Relaxed point defects in SrCaSn (Pnma)

Each is one defect in a periodic cell, named by the atoms that it adds and removes. Nearby atoms may have rearranged, and its site needn't be the most stable one. Unless it was free, the lattice is the bulk crystal's, which may come from another functional.

Sn in place of one Ca atom (Ca15Sn17Sr16, charge -4), loosely relaxed in r2SCAN+rVV10:
48
Lattice="-8.3995 0 9.5592 -8.3995 0 -9.5592 -8.3995 -10.3079 0" pbc="T T T"
Sr -13.032 -6.856 -7.895
Sr -8.527 -1.004 -6.612
Sn -14.573 -3.928 -5.825
Ca -11.314 -3.937 -5.556
Sn -14.497 -9.013 -5.502
Ca -13.775 -1.344 -4.2
Ca -13.818 -6.406 -4.024
Ca -5.459 -1.346 -4.043
Sn -10.57 -1.329 -3.787
Sn -10.565 -6.436 -3.693
Sr -8.233 -3.9 -2.997
Sr -16.654 -3.845 -2.995
Sr -16.617 -9.011 -2.936
Sr -12.506 -9.03 -1.76
Sr -20.953 -9.043 -1.676
Sr -12.341 -3.903 -1.746
Sn -14.71 -1.474 -1.256
Sn -6.346 -6.308 -1.16
Sn -14.883 -6.423 -1.004
Sn -6.483 -1.299 -0.986
Ca -18.097 -6.434 -0.66
Ca -9.685 -1.305 -0.666
Ca -9.476 -6.726 -0.605
Sn -23.776 -9.202 0.216
Ca -15.418 -9.011 0.732
Ca -7.139 -3.911 0.688
Ca -15.535 -3.814 0.667
Sn -10.329 -3.95 0.989
Sn -18.715 -3.775 0.983
Sn -18.718 -9.032 1.069
Sn -10.843 -9.004 1.128
Sr -12.793 -6.382 1.728
Sr -4.375 -1.303 1.725
Sr -13.038 -0.984 1.654
Sr -8.521 -6.701 2.971
Sr -16.958 -6.442 3.019
Sr -8.569 -1.287 3.024
Sn -14.577 -3.835 3.696
Sn -14.626 -9.007 3.805
Ca -11.332 -3.815 4.029
Ca -19.702 -9.03 4.193
Ca -11.439 -9 4.174
Ca -13.817 -6.37 5.443
Sn -10.587 -6.403 5.793
Sn -10.589 -1.309 5.874
Sr -16.528 -9.01 6.539
Sr -12.35 -3.818 7.844
Ca -9.445 -0.996 8.971

Sn in place of one Ca atom (Ca15Sn17Sr16, charge +1, atomic moments summing to 0.4 μB), loosely relaxed in r2SCAN+rVV10:
48
Lattice="-8.3995 0 9.5592 -8.3995 0 -9.5592 -8.3995 -10.3079 0" pbc="T T T"
Sn -15.614 -9.027 -8.942
Sr -12.823 -6.558 -7.825
Sr -8.546 -1.242 -6.579
Sn -14.56 -9.019 -5.885
Sn -14.573 -3.887 -5.798
Ca -11.336 -3.896 -5.483
Ca -13.831 -6.459 -4.087
Ca -13.827 -1.288 -4.122
Ca -5.432 -1.286 -4.094
Sn -10.604 -6.463 -3.73
Sn -10.61 -1.311 -3.75
Sr -16.662 -3.891 -3.057
Sr -8.263 -3.858 -3.068
Sr -16.616 -9.023 -3.04
Sr -12.41 -9.021 -1.775
Sr -12.395 -3.875 -1.753
Sr -20.86 -9.025 -1.683
Sn -6.455 -6.508 -0.997
Sn -14.798 -6.431 -1.015
Sn -6.391 -1.299 -1.035
Sn -14.85 -1.217 -1.036
Ca -18.043 -6.464 -0.686
Ca -9.647 -6.448 -0.687
Ca -9.648 -1.286 -0.684
Ca -15.543 -9.027 0.679
Ca -15.549 -3.878 0.709
Ca -7.158 -3.849 0.715
Sn -18.762 -9.037 1.047
Sn -18.765 -3.881 1.022
Sn -10.371 -3.871 1.02
Sn -10.294 -9.033 1.051
Sr -12.833 -1.192 1.722
Sr -12.748 -6.401 1.754
Sr -4.345 -1.336 1.757
Sr -16.976 -6.452 3.025
Sr -8.535 -6.504 2.978
Sr -8.583 -1.292 3.033
Sn -14.531 -9.012 3.711
Sn -14.573 -3.86 3.748
Ca -19.712 -9.028 4.122
Ca -11.336 -3.853 4.076
Ca -11.333 -9.026 4.153
Ca -13.834 -6.447 5.453
Sn -10.613 -6.443 5.808
Sn -10.61 -1.297 5.833
Sr -16.618 -9.031 6.527
Sr -12.378 -3.866 7.808
Ca -9.64 -1.296 8.87

Sn in place of one Ca atom (Ca15Sn17Sr16, charge -1, atomic moments summing to 0.3 μB), relaxed in r2SCAN+rVV10:
48
Lattice="-8.3995 0 9.5592 -8.3995 0 -9.5592 -8.3995 -10.3079 0" pbc="T T T"
Sn -15.726 -9.049 -9.214
Sr -12.913 -6.636 -7.821
Sr -8.506 -1.117 -6.574
Sn -14.576 -3.895 -5.808
Sn -14.498 -9.008 -5.608
Ca -11.332 -3.895 -5.501
Ca -13.828 -1.302 -4.152
Ca -5.43 -1.305 -4.054
Ca -13.824 -6.429 -4.038
Sn -10.613 -1.311 -3.753
Sn -10.579 -6.434 -3.726
Sr -16.597 -9.015 -2.996
Sr -16.646 -3.874 -3.037
Sr -8.239 -3.861 -3.04
Sr -12.468 -9.018 -1.773
Sr -20.903 -9.014 -1.709
Sr -12.402 -3.859 -1.742
Sn -6.406 -6.403 -1.081
Sn -14.827 -1.318 -1.14
Sn -14.837 -6.433 -0.977
Sn -6.426 -1.293 -0.995
Ca -9.597 -6.509 -0.685
Ca -18.074 -6.444 -0.68
Ca -9.672 -1.291 -0.678
Ca -15.549 -9.02 0.708
Ca -7.155 -3.868 0.708
Ca -15.545 -3.846 0.69
Sn -18.783 -9.028 1.049
Sn -10.37 -3.891 1
Sn -18.763 -3.848 1.015
Sn -10.435 -9.032 1.092
Sr -12.753 -6.426 1.749
Sr -12.952 -1.076 1.716
Sr -4.355 -1.302 1.752
Sr -8.481 -6.628 2.976
Sr -16.97 -6.432 3.011
Sr -8.587 -1.291 3.023
Sn -14.562 -9.003 3.721
Sn -14.574 -3.835 3.724
Ca -11.333 -3.841 4.043
Ca -19.72 -9.02 4.163
Ca -11.37 -9.015 4.172
Ca -13.844 -6.409 5.436
Sn -10.611 -6.426 5.798
Sn -10.595 -1.312 5.833
Sr -16.571 -9.01 6.51
Sr -12.395 -3.863 7.823
Ca -9.611 -1.229 8.872

Sn in place of one Ca atom (Ca15Sn17Sr16, charge -3, atomic moments summing to 0.3 μB), relaxed in r2SCAN+rVV10:
48
Lattice="-8.3995 0 9.5592 -8.3995 0 -9.5592 -8.3995 -10.3079 0" pbc="T T T"
Sr -12.987 -6.804 -7.862
Sr -8.535 -1.026 -6.597
Sn -14.579 -3.921 -5.817
Sn -14.496 -9.013 -5.535
Ca -11.323 -3.924 -5.545
Ca -13.792 -1.336 -4.189
Ca -13.828 -6.417 -4.032
Ca -5.444 -1.327 -4.048
Sn -10.584 -1.325 -3.772
Sn -10.573 -6.433 -3.7
Sr -16.612 -9.016 -2.954
Sr -16.65 -3.856 -3.003
Sr -8.236 -3.893 -3.006
Sr -20.897 -9.038 -1.702
Sr -12.507 -9.027 -1.748
Sr -12.352 -3.918 -1.741
Sn -14.718 -1.429 -1.224
Sn -6.343 -6.347 -1.131
Sn -14.87 -6.42 -0.996
Sn -6.465 -1.316 -1.004
Ca -18.081 -6.433 -0.661
Ca -9.676 -1.314 -0.662
Ca -9.502 -6.7 -0.618
Sn -23.814 -9.116 0.191
Ca -15.438 -9.024 0.72
Ca -7.141 -3.9 0.705
Ca -15.53 -3.823 0.685
Sn -10.333 -3.951 0.989
Sn -18.714 -3.79 0.993
Sn -18.722 -9.036 1.062
Sn -10.79 -9.019 1.139
Sr -12.785 -6.411 1.729
Sr -4.373 -1.311 1.721
Sr -13.022 -0.97 1.678
Sr -8.515 -6.699 2.964
Sr -16.961 -6.437 3.014
Sr -8.572 -1.294 3.024
Sn -14.576 -3.827 3.715
Sn -14.634 -9.008 3.792
Ca -11.328 -3.822 4.024
Ca -19.705 -9.028 4.186
Ca -11.445 -9.012 4.174
Ca -13.826 -6.386 5.438
Sn -10.595 -6.417 5.793
Sn -10.591 -1.316 5.873
Sr -16.553 -9.021 6.512
Sr -12.351 -3.812 7.842
Ca -9.469 -1.03 8.955

Sr in place of one Sn atom (Ca16Sn15Sr17, charge +2, atomic moments summing to 0.5 μB), relaxed in r2SCAN+rVV10:
48
Lattice="-8.3995 0 9.5592 -8.3995 0 -9.5592 -8.3995 -10.3079 0" pbc="T T T"
Sr -12.794 -6.346 -7.896
Sr -8.699 -1.749 -6.705
Sr -15.757 -9.052 -5.828
Sn -14.559 -3.84 -5.834
Ca -11.386 -3.921 -5.436
Ca -13.74 -1.283 -4.129
Ca -13.895 -6.418 -4.003
Ca -5.466 -1.337 -3.991
Sn -10.419 -1.27 -3.805
Sn -10.663 -6.496 -3.742
Sr -8.184 -3.914 -3.05
Sr -16.575 -3.817 -3.038
Sr -16.71 -9.02 -2.472
Sr -20.785 -9.013 -1.814
Sr -12.42 -9.009 -1.697
Sr -12.414 -3.938 -1.737
Sn -14.768 -1.359 -1.16
Sn -6.361 -6.372 -1.141
Sn -14.801 -6.48 -0.95
Sn -6.402 -1.231 -0.953
Ca -9.578 -6.472 -0.714
Ca -18.058 -6.375 -0.652
Ca -9.673 -1.354 -0.65
Ca -23.777 -9.027 0.398
Ca -15.474 -3.913 0.636
Ca -7.084 -3.819 0.628
Ca -15.519 -9.015 0.831
Sn -18.799 -9.023 1.012
Sn -18.799 -3.877 1.02
Sn -10.404 -3.868 1.015
Sn -10.094 -9.022 1.162
Sr -12.818 -1.365 1.668
Sr -12.726 -6.467 1.777
Sr -4.331 -1.267 1.778
Sr -8.697 -5.986 2.867
Sr -8.571 -1.266 3.038
Sr -16.969 -6.454 3.053
Sn -14.558 -3.882 3.738
Sn -14.474 -9.007 3.765
Ca -19.857 -9.028 4.074
Ca -11.251 -9.018 4.097
Ca -11.387 -3.809 4.116
Ca -13.747 -6.437 5.439
Sn -10.438 -6.465 5.76
Sn -10.649 -1.257 5.821
Sr -16.619 -9.025 6.385
Sr -12.395 -3.807 7.825
Ca -9.57 -1.263 8.853

Sr in place of one Sn atom (Ca16Sn15Sr17, charge +4), loosely relaxed in r2SCAN+rVV10:
48
Lattice="-8.3995 0 9.5592 -8.3995 0 -9.5592 -8.3995 -10.3079 0" pbc="T T T"
Sr -12.718 -6.316 -7.911
Sr -8.791 -1.689 -6.654
Sr -15.46 -8.97 -5.927
Sn -14.581 -3.915 -5.861
Ca -11.393 -3.916 -5.437
Ca -13.795 -1.305 -4.124
Ca -13.808 -6.278 -3.906
Ca -5.43 -1.432 -3.903
Sn -10.523 -1.293 -3.758
Sn -10.65 -6.491 -3.745
Sr -16.632 -3.861 -3.046
Sr -8.236 -3.87 -3.042
Sr -16.833 -9.033 -2.522
Sr -20.825 -9.013 -1.811
Sr -12.39 -9.02 -1.675
Sr -12.387 -3.877 -1.69
Sn -6.391 -6.362 -1.118
Sn -14.789 -1.362 -1.116
Sn -14.818 -6.497 -0.969
Sn -6.435 -1.228 -0.964
Ca -9.626 -6.456 -0.711
Ca -18.071 -6.371 -0.655
Ca -9.693 -1.36 -0.642
Ca -23.921 -9.02 0.217
Ca -15.502 -3.898 0.645
Ca -7.123 -3.839 0.631
Ca -15.557 -9.023 0.819
Sn -18.833 -9.022 1
Sn -18.795 -3.872 1.031
Sn -10.417 -3.872 1.037
Sn -10.108 -9.026 1.186
Sr -12.731 -1.398 1.657
Sr -12.762 -6.484 1.781
Sr -4.359 -1.265 1.767
Sr -8.818 -6.021 2.905
Sr -16.965 -6.407 3.039
Sr -8.571 -1.327 3.032
Sn -14.597 -3.812 3.746
Sn -14.513 -9.018 3.76
Ca -19.63 -9.022 4.075
Ca -11.27 -9.029 4.124
Ca -11.419 -3.81 4.128
Ca -13.804 -6.428 5.432
Sn -10.529 -6.458 5.793
Sn -10.65 -1.261 5.821
Sr -16.623 -9.024 6.372
Sr -12.382 -3.854 7.854
Ca -9.615 -1.286 8.85

Sr in place of one Sn atom (Ca16Sn15Sr17, charge -2), relaxed in r2SCAN+rVV10:
48
Lattice="-8.3995 0 9.5592 -8.3995 0 -9.5592 -8.3995 -10.3079 0" pbc="T T T"
Ca -15.415 -9.019 -9.15
Sr -12.791 -6.411 -7.891
Sr -8.713 -1.717 -6.631
Sr -15.69 -9.095 -5.941
Sn -14.54 -3.818 -5.825
Ca -11.397 -3.943 -5.435
Ca -13.757 -1.281 -4.131
Ca -13.927 -6.497 -4.047
Ca -5.471 -1.286 -3.977
Sn -10.498 -1.267 -3.777
Sn -10.623 -6.482 -3.723
Sr -16.561 -3.857 -3.071
Sr -8.221 -3.878 -3.062
Sr -16.602 -9.002 -2.675
Sr -20.758 -8.992 -1.793
Sr -12.437 -3.945 -1.756
Sr -12.415 -8.996 -1.691
Sn -6.396 -6.379 -1.162
Sn -14.78 -1.356 -1.18
Sn -14.822 -6.436 -0.934
Sn -6.424 -1.27 -0.903
Ca -9.595 -6.466 -0.687
Ca -18.039 -6.41 -0.661
Ca -9.67 -1.305 -0.65
Ca -15.492 -3.866 0.672
Ca -7.097 -3.873 0.675
Ca -15.529 -8.998 0.79
Sn -18.79 -3.889 1.024
Sn -10.391 -3.859 1.031
Sn -18.767 -9.016 1.053
Sn -10.182 -9.023 1.155
Sr -12.834 -1.324 1.666
Sr -12.75 -6.425 1.775
Sr -4.332 -1.282 1.78
Sr -16.995 -6.45 3.048
Sr -8.704 -6.036 3.003
Sr -8.569 -1.287 3.039
Sn -14.485 -9.01 3.743
Sn -14.575 -3.889 3.743
Ca -20.045 -9.045 4.112
Ca -11.257 -8.993 4.119
Ca -11.413 -3.786 4.111
Ca -13.806 -6.43 5.429
Sn -10.598 -6.403 5.817
Sn -10.617 -1.273 5.839
Sr -16.632 -9.035 6.39
Sr -12.388 -3.834 7.831
Ca -9.578 -1.255 8.865

Sr in place of one Sn atom (Ca16Sn15Sr17, charge +3, atomic moments summing to 0.2 μB), relaxed in r2SCAN+rVV10:
48
Lattice="-8.3995 0 9.5592 -8.3995 0 -9.5592 -8.3995 -10.3079 0" pbc="T T T"
Sr -12.743 -6.386 -7.915
Sr -8.79 -1.754 -6.67
Sr -15.65 -9.034 -5.942
Sn -14.57 -3.909 -5.84
Ca -11.404 -3.948 -5.431
Ca -13.77 -1.301 -4.122
Ca -13.857 -6.403 -3.931
Ca -5.446 -1.329 -3.924
Sn -10.478 -1.291 -3.779
Sn -10.65 -6.5 -3.741
Sr -8.201 -3.885 -3.036
Sr -16.592 -3.845 -3.034
Sr -16.712 -9.024 -2.52
Sr -20.774 -9.011 -1.82
Sr -12.4 -9.014 -1.675
Sr -12.394 -3.919 -1.71
Sn -6.369 -6.347 -1.148
Sn -14.774 -1.375 -1.134
Sn -14.793 -6.474 -0.931
Sn -6.403 -1.237 -0.935
Ca -9.594 -6.462 -0.712
Ca -18.041 -6.385 -0.653
Ca -9.657 -1.347 -0.651
Ca -23.836 -9.014 0.225
Ca -7.094 -3.835 0.636
Ca -15.472 -3.9 0.652
Ca -15.521 -9.016 0.825
Sn -18.782 -9.022 1.005
Sn -18.801 -3.887 1.024
Sn -10.407 -3.86 1.023
Sn -10.06 -9.025 1.189
Sr -12.742 -1.343 1.638
Sr -12.726 -6.473 1.783
Sr -4.34 -1.27 1.779
Sr -8.779 -5.98 2.892
Sr -16.968 -6.434 3.035
Sr -8.566 -1.298 3.022
Sn -14.477 -9.017 3.765
Sn -14.57 -3.799 3.76
Ca -19.784 -9.02 4.066
Ca -11.254 -9.027 4.114
Ca -11.399 -3.786 4.121
Ca -13.77 -6.425 5.428
Sn -10.479 -6.459 5.776
Sn -10.638 -1.248 5.818
Sr -16.625 -9.02 6.355
Sr -12.387 -3.821 7.836
Ca -9.582 -1.273 8.85

Sr in place of one Sn atom (Ca16Sn15Sr17, charge +1, atomic moments summing to 0.8 μB), loosely relaxed in r2SCAN+rVV10:
48
Lattice="-8.3995 0 9.5592 -8.3995 0 -9.5592 -8.3995 -10.3079 0" pbc="T T T"
Ca -15.419 -9.027 -9.157
Sr -12.808 -6.379 -7.881
Sr -8.729 -1.702 -6.679
Sr -15.598 -9.063 -5.862
Sn -14.537 -3.829 -5.845
Ca -11.383 -3.921 -5.438
Ca -13.751 -1.278 -4.138
Ca -13.912 -6.465 -4.04
Ca -5.405 -1.316 -3.978
Sn -10.465 -1.269 -3.789
Sn -10.65 -6.494 -3.745
Sr -16.569 -3.858 -3.065
Sr -8.198 -3.882 -3.039
Sr -16.686 -8.985 -2.569
Sr -20.779 -8.998 -1.819
Sr -12.41 -9.015 -1.714
Sr -12.408 -3.922 -1.735
Sn -14.761 -1.349 -1.158
Sn -6.378 -6.379 -1.142
Sn -14.801 -6.458 -0.95
Sn -6.415 -1.242 -0.955
Ca -9.587 -6.466 -0.706
Ca -18.055 -6.381 -0.658
Ca -9.677 -1.331 -0.656
Ca -7.09 -3.841 0.643
Ca -15.475 -3.887 0.65
Ca -15.524 -9.008 0.804
Sn -18.788 -9.017 1.013
Sn -18.795 -3.883 1.026
Sn -10.389 -3.869 1.029
Sn -10.143 -9.022 1.147
Sr -12.808 -1.344 1.678
Sr -12.739 -6.461 1.782
Sr -4.349 -1.276 1.776
Sr -8.681 -6.033 2.95
Sr -16.966 -6.452 3.04
Sr -8.555 -1.29 3.04
Sn -14.57 -3.847 3.748
Sn -14.486 -9.001 3.751
Ca -19.853 -9.069 4.092
Ca -11.254 -9.006 4.104
Ca -11.389 -3.805 4.119
Ca -13.787 -6.427 5.432
Sn -10.538 -6.438 5.79
Sn -10.593 -1.292 5.837
Sr -16.616 -9.035 6.394
Sr -12.381 -3.842 7.819
Ca -9.571 -1.276 8.853

Sr in place of one Sn atom (Ca16Sn15Sr17, charge -1, atomic moments summing to 0.3 μB), relaxed in r2SCAN+rVV10:
48
Lattice="-8.3995 0 9.5592 -8.3995 0 -9.5592 -8.3995 -10.3079 0" pbc="T T T"
Ca -15.46 -8.99 -9.2
Sr -12.828 -6.415 -7.888
Sr -8.741 -1.689 -6.577
Sr -15.577 -9.055 -6.017
Sn -14.567 -3.828 -5.828
Ca -11.421 -3.953 -5.425
Ca -13.806 -1.289 -4.116
Ca -13.897 -6.492 -4.031
Ca -5.482 -1.252 -3.999
Sn -10.611 -6.472 -3.706
Sn -10.602 -1.346 -3.728
Sr -8.202 -3.869 -3.054
Sr -16.575 -3.851 -3.047
Sr -16.598 -9.041 -2.711
Sr -20.77 -9.015 -1.797
Sr -12.419 -3.911 -1.75
Sr -12.408 -9.01 -1.703
Sn -6.386 -6.361 -1.183
Sn -14.799 -1.352 -1.149
Sn -14.811 -6.441 -0.928
Sn -6.404 -1.265 -0.91
Ca -9.591 -6.455 -0.683
Ca -18.044 -6.422 -0.66
Ca -9.661 -1.31 -0.659
Ca -15.503 -3.876 0.678
Ca -7.096 -3.862 0.662
Ca -15.531 -9.002 0.785
Sn -18.782 -9.023 1.032
Sn -18.799 -3.895 1.04
Sn -10.386 -3.859 1.032
Sn -10.195 -9.027 1.143
Sr -12.814 -1.329 1.665
Sr -12.743 -6.438 1.777
Sr -4.348 -1.29 1.791
Sr -8.718 -6.04 2.991
Sr -8.58 -1.276 3.034
Sr -16.999 -6.442 3.053
Sn -14.558 -3.868 3.736
Sn -14.481 -9.01 3.751
Ca -19.956 -9.026 4.11
Ca -11.219 -9.025 4.138
Ca -11.395 -3.777 4.118
Ca -13.797 -6.427 5.419
Sn -10.576 -6.412 5.815
Sn -10.599 -1.283 5.849
Sr -16.639 -9.02 6.397
Sr -12.402 -3.826 7.81
Ca -9.593 -1.272 8.881

Ca in place of one Sn atom (Ca17Sn15Sr16, charge +2, atomic moments summing to 0.5 μB), relaxed in r2SCAN+rVV10:
48
Lattice="-8.3995 0 9.5592 -8.3995 0 -9.5592 -8.3995 -10.3079 0" pbc="T T T"
Sr -12.786 -6.336 -7.895
Sr -8.695 -1.669 -6.669
Ca -15.42 -9.018 -5.895
Sn -14.565 -3.842 -5.831
Ca -11.379 -3.918 -5.445
Ca -13.757 -1.284 -4.128
Ca -13.896 -6.393 -4.001
Ca -5.497 -1.348 -3.994
Sn -10.47 -1.295 -3.772
Sn -10.666 -6.496 -3.743
Sr -8.198 -3.911 -3.049
Sr -16.595 -3.829 -3.042
Sr -16.711 -9.026 -2.564
Sr -20.789 -9.016 -1.812
Sr -12.415 -9.014 -1.695
Sr -12.411 -3.919 -1.727
Sn -6.375 -6.368 -1.135
Sn -14.783 -1.354 -1.148
Sn -14.807 -6.478 -0.959
Sn -6.409 -1.238 -0.954
Ca -9.596 -6.463 -0.713
Ca -18.059 -6.383 -0.652
Ca -9.669 -1.349 -0.646
Ca -23.816 -9.022 0.37
Ca -15.489 -3.908 0.648
Ca -7.101 -3.827 0.643
Ca -15.537 -9.016 0.805
Sn -18.812 -9.025 1.02
Sn -18.787 -3.868 1.028
Sn -10.4 -3.874 1.027
Sn -10.105 -9.022 1.159
Sr -12.808 -1.381 1.665
Sr -12.748 -6.467 1.784
Sr -4.345 -1.27 1.788
Sr -8.705 -6.053 2.896
Sr -16.964 -6.451 3.049
Sr -8.569 -1.278 3.043
Sn -14.57 -3.885 3.74
Sn -14.469 -9.011 3.754
Ca -19.828 -9.022 4.078
Ca -11.198 -9.024 4.11
Ca -11.393 -3.813 4.115
Ca -13.763 -6.444 5.439
Sn -10.483 -6.451 5.786
Sn -10.665 -1.255 5.819
Sr -16.625 -9.029 6.383
Sr -12.401 -3.817 7.829
Ca -9.591 -1.272 8.851

Ca in place of one Sn atom (Ca17Sn15Sr16, charge +4), loosely relaxed in r2SCAN+rVV10:
48
Lattice="-8.3995 0 9.5592 -8.3995 0 -9.5592 -8.3995 -10.3079 0" pbc="T T T"
Sr -12.719 -6.309 -7.91
Sr -8.783 -1.652 -6.643
Ca -15.344 -8.981 -5.961
Sn -14.584 -3.913 -5.856
Ca -11.388 -3.914 -5.439
Ca -13.799 -1.305 -4.121
Ca -13.836 -6.304 -3.923
Ca -5.455 -1.409 -3.919
Sn -10.534 -1.298 -3.75
Sn -10.664 -6.494 -3.742
Sr -16.632 -3.865 -3.042
Sr -8.236 -3.868 -3.038
Sr -16.808 -9.031 -2.578
Sr -20.827 -9.011 -1.809
Sr -12.383 -9.019 -1.662
Sr -12.399 -3.889 -1.698
Sn -6.392 -6.363 -1.116
Sn -14.789 -1.358 -1.111
Sn -14.82 -6.497 -0.97
Sn -6.437 -1.229 -0.967
Ca -9.627 -6.451 -0.71
Ca -18.074 -6.377 -0.655
Ca -9.695 -1.352 -0.643
Ca -23.918 -9.017 0.237
Ca -7.134 -3.841 0.639
Ca -15.507 -3.897 0.651
Ca -15.573 -9.023 0.805
Sn -18.85 -9.021 1.011
Sn -18.79 -3.867 1.034
Sn -10.412 -3.876 1.039
Sn -10.113 -9.024 1.185
Sr -12.729 -1.406 1.656
Sr -12.764 -6.479 1.785
Sr -4.361 -1.268 1.77
Sr -8.8 -6.064 2.912
Sr -16.968 -6.408 3.039
Sr -8.573 -1.326 3.033
Sn -14.597 -3.813 3.749
Sn -14.513 -9.018 3.755
Ca -19.639 -9.02 4.08
Ca -11.254 -9.029 4.126
Ca -11.41 -3.813 4.126
Ca -13.808 -6.427 5.434
Sn -10.541 -6.453 5.8
Sn -10.663 -1.255 5.824
Sr -16.621 -9.023 6.387
Sr -12.392 -3.844 7.85
Ca -9.613 -1.288 8.853

Ca in place of one Sn atom (Ca17Sn15Sr16, charge -2, atomic moments summing to 0.4 μB), relaxed in r2SCAN+rVV10:
48
Lattice="-8.3995 0 9.5592 -8.3995 0 -9.5592 -8.3995 -10.3079 0" pbc="T T T"
Ca -15.54 -9.015 -9.156
Sr -12.787 -6.412 -7.9
Sr -8.676 -1.49 -6.547
Ca -15.024 -9.044 -5.887
Sn -14.561 -3.848 -5.836
Ca -11.381 -3.922 -5.448
Ca -13.807 -1.292 -4.128
Ca -13.835 -6.442 -4.017
Ca -5.422 -1.307 -4.017
Sn -10.573 -6.449 -3.729
Sn -10.632 -1.36 -3.701
Sr -16.591 -3.863 -3.061
Sr -8.206 -3.865 -3.054
Sr -16.605 -9.021 -2.872
Sr -20.785 -9.01 -1.779
Sr -12.44 -9.015 -1.746
Sr -12.418 -3.867 -1.736
Sn -14.832 -1.343 -1.166
Sn -6.429 -6.386 -1.145
Sn -14.804 -6.422 -0.937
Sn -6.401 -1.293 -0.945
Ca -9.638 -6.45 -0.699
Ca -18.02 -6.432 -0.668
Ca -9.632 -1.292 -0.669
Ca -15.527 -9.015 0.732
Ca -7.12 -3.883 0.676
Ca -15.519 -3.846 0.683
Sn -18.758 -9.02 1.028
Sn -18.775 -3.874 1.044
Sn -10.369 -3.867 1.042
Sn -10.304 -9.032 1.071
Sr -12.803 -1.324 1.65
Sr -12.754 -6.455 1.781
Sr -4.348 -1.277 1.782
Sr -16.971 -6.445 3.031
Sr -8.695 -6.223 3.03
Sr -8.565 -1.292 3.03
Sn -14.474 -9.016 3.732
Sn -14.583 -3.878 3.731
Ca -19.866 -9.038 4.118
Ca -11.124 -9.013 4.141
Ca -11.396 -3.811 4.108
Ca -13.828 -6.434 5.435
Sn -10.574 -1.301 5.834
Sn -10.659 -6.367 5.87
Sr -16.628 -9.034 6.405
Sr -12.409 -3.86 7.828
Ca -9.63 -1.285 8.863

Ca in place of one Sn atom (Ca17Sn15Sr16, charge +3, atomic moments summing to 0.2 μB), relaxed in r2SCAN+rVV10:
48
Lattice="-8.3995 0 9.5592 -8.3995 0 -9.5592 -8.3995 -10.3079 0" pbc="T T T"
Sr -12.723 -6.346 -7.909
Sr -8.745 -1.666 -6.662
Ca -15.48 -8.952 -5.952
Sn -14.563 -3.925 -5.846
Ca -11.369 -3.938 -5.439
Ca -13.764 -1.315 -4.136
Ca -5.503 -1.32 -3.956
Ca -13.855 -6.383 -3.924
Sn -10.484 -1.3 -3.765
Sn -10.648 -6.502 -3.738
Sr -16.604 -3.852 -3.04
Sr -8.208 -3.889 -3.035
Sr -16.722 -9.019 -2.567
Sr -20.784 -9.02 -1.823
Sr -12.388 -9.02 -1.659
Sr -12.391 -3.909 -1.709
Sn -14.784 -1.388 -1.161
Sn -6.365 -6.373 -1.12
Sn -14.801 -6.483 -0.933
Sn -6.407 -1.239 -0.945
Ca -9.596 -6.461 -0.712
Ca -18.052 -6.382 -0.653
Ca -9.661 -1.344 -0.647
Ca -23.848 -9.059 0.253
Ca -7.102 -3.839 0.643
Ca -15.486 -3.902 0.655
Ca -15.536 -9.025 0.811
Sn -18.803 -9.023 1.01
Sn -18.785 -3.87 1.027
Sn -10.406 -3.863 1.032
Sn -10.071 -9.024 1.184
Sr -12.765 -1.35 1.636
Sr -12.743 -6.471 1.79
Sr -4.341 -1.279 1.778
Sr -8.789 -6.017 2.909
Sr -16.957 -6.436 3.034
Sr -8.571 -1.306 3.032
Sn -14.47 -9.027 3.759
Sn -14.586 -3.823 3.76
Ca -19.757 -9.013 4.068
Ca -11.219 -9.03 4.12
Ca -11.417 -3.786 4.12
Ca -13.78 -6.436 5.436
Sn -10.506 -6.449 5.789
Sn -10.673 -1.24 5.816
Sr -16.619 -9.035 6.365
Sr -12.398 -3.814 7.825
Ca -9.593 -1.285 8.841

Ca in place of one Sn atom (Ca17Sn15Sr16, charge +1, atomic moments summing to 0.7 μB), relaxed in r2SCAN+rVV10:
48
Lattice="-8.3995 0 9.5592 -8.3995 0 -9.5592 -8.3995 -10.3079 0" pbc="T T T"
Ca -15.46 -9.04 -9.185
Sr -12.763 -6.354 -7.898
Sr -8.702 -1.62 -6.636
Ca -15.228 -9.03 -5.923
Sn -14.553 -3.852 -5.827
Ca -11.383 -3.921 -5.439
Ca -13.908 -6.479 -4.061
Ca -13.769 -1.284 -4.128
Ca -5.462 -1.339 -3.983
Sn -10.519 -1.299 -3.762
Sn -10.643 -6.477 -3.732
Sr -16.591 -3.857 -3.053
Sr -8.215 -3.89 -3.039
Sr -16.695 -8.978 -2.687
Sr -20.789 -8.999 -1.813
Sr -12.407 -9.016 -1.723
Sr -12.41 -3.912 -1.75
Sn -6.397 -6.386 -1.107
Sn -14.79 -1.35 -1.148
Sn -14.801 -6.46 -0.972
Sn -6.409 -1.251 -0.954
Ca -9.607 -6.457 -0.7
Ca -18.055 -6.386 -0.656
Ca -9.662 -1.328 -0.662
Ca -15.495 -3.89 0.655
Ca -7.106 -3.846 0.664
Ca -15.539 -9.016 0.779
Sn -18.798 -9.024 1.016
Sn -18.782 -3.866 1.038
Sn -10.389 -3.874 1.034
Sn -10.165 -9.031 1.137
Sr -12.789 -1.369 1.655
Sr -12.753 -6.461 1.788
Sr -4.351 -1.273 1.795
Sr -16.96 -6.44 3.043
Sr -8.704 -6.096 3.003
Sr -8.56 -1.296 3.036
Sn -14.479 -9.008 3.747
Sn -14.584 -3.862 3.739
Ca -19.787 -9.026 4.093
Ca -11.196 -8.999 4.129
Ca -11.406 -3.82 4.122
Ca -13.81 -6.428 5.45
Sn -10.607 -6.394 5.844
Sn -10.626 -1.279 5.817
Sr -16.623 -9.029 6.395
Sr -12.394 -3.855 7.822
Ca -9.602 -1.286 8.839
